Relaxed surfaces of InGaSeS (R3m)

Miller indices refer to the conventional cell with roughly a = 3.8 Å, c = 24.2 Å. A slab's termination, or an adsorbate's site, needn't be the most stable one. Unless it was free, the lattice is the bulk crystal's, which may come from another functional.

A (0001) slab (2 Ga, 2 In, 2 S and 2 Se atoms), relaxed in r2SCAN+rVV10 with the first 4 atoms held:
8
Lattice="3.8056 0 0 -1.9028 3.2957 0 0 0 27.3907" pbc="T T F"
Ga 1.903 1.099 11.001
Se 0 0 12.133
S 0 2.197 15.257
In 0 0 16.472
S 0 0 7.178
In 1.903 1.099 8.384
Ga 0 0 19.089
Se 0 2.197 20.23

A (11-20) slab (7 Ga, 7 In, 7 S and 7 Se atoms), relaxed in r2SCAN+rVV10:
28
Lattice="6.5914 0 0 2.1971 8.0873 0 0 0 25.7567" pbc="T T F"
S 4.487 6.921 6.964
Se 2.204 3.764 7.116
In 2.472 8.077 7.454
Ga 6.863 2.613 7.631
In 5.466 8.079 8.937
Ga 3.213 2.621 9.011
Se 5.391 3.822 9.103
S 7.638 6.819 9.051
S 4.352 6.914 10.933
Ga 6.522 2.624 11
Se 2.134 3.723 10.98
In 8.722 8.078 10.981
Ga 3.212 2.596 12.878
Se 5.407 3.756 12.878
S 7.632 6.859 12.878
In 5.425 8.078 12.878
Ga 6.522 2.624 14.757
Se 2.134 3.723 14.776
S 4.352 6.914 14.824
In 8.722 8.078 14.776
Ga 3.213 2.621 16.746
Se 5.391 3.822 16.653
S 7.638 6.819 16.706
In 5.466 8.079 16.82
Ga 6.863 2.613 18.126
In 2.472 8.077 18.303
Se 2.204 3.764 18.641
S 4.487 6.921 18.793

A (1 0 -1 10) slab (7 Ga, 7 In, 7 S and 7 Se atoms), relaxed in r2SCAN+rVV10 with the first 12 atoms held:
28
Lattice="3.8056 0 0 0 13.6415 0 0 0 28.1063" pbc="T T F"
Se 0 3.48 11.078
Ga 1.903 1.924 11.338
In 0 11.361 11.491
Se 1.903 6.134 13.032
S 1.903 11.525 13.121
Ga 0 4.578 13.292
In 1.903 0.373 13.445
Se 0 8.788 14.985
S 0 0.538 15.075
Ga 1.903 7.232 15.246
In 0 3.027 15.399
S 1.903 3.192 17.029
Se 0 11.876 7.135
In 0 4.596 8.008
Ga 1.903 10.593 8.044
S 1.903 6.4 8.37
Se 1.903 0.891 9.082
Ga 0 12.989 9.409
In 1.903 8.443 9.623
S 0 8.841 11.194
Ga 0 9.85 17.204
Se 1.903 11.379 17.281
In 1.903 5.713 17.417
S 0 5.85 19.058
In 0 8.37 19.304
Ga 1.903 11.364 19.845
Se 0 12.576 20.523
S 1.903 9.165 20.718

A (10-17) slab (7 Ga, 7 In, 7 S and 7 Se atoms), relaxed in r2SCAN+rVV10 with the first 12 atoms held:
28
Lattice="3.8056 0 0 -1.9028 11.1598 0 0 0 30.3035" pbc="T T F"
In 0 4.545 11.947
Ga 1.903 8.712 12.532
Se 0 10.289 12.548
S 1.903 4.421 13.58
In 1.903 6.816 14.335
Se 0 1.4 14.937
Ga 0 10.983 14.921
S 0 6.692 15.968
In 0 9.087 16.723
Ga 0 2.094 17.309
Se 1.903 3.671 17.325
S 1.903 8.963 18.357
In 1.903 9.701 7.273
Se 0 5.817 7.72
S 1.903 0.209 8.02
Ga 1.903 4.42 8.429
In 1.903 2.029 9.586
Se 1.903 8.08 10.133
Ga 0 6.492 10.156
S 0 2.117 11.208
In 0 0.217 19.182
Ga 1.903 4.316 19.697
Se 0 5.805 20.052
S 1.903 0.047 20.823
In 1.903 2.481 21.503
Ga 0 5.332 22.563
S 0 3.015 23.035
Se 1.903 6.4 23.459
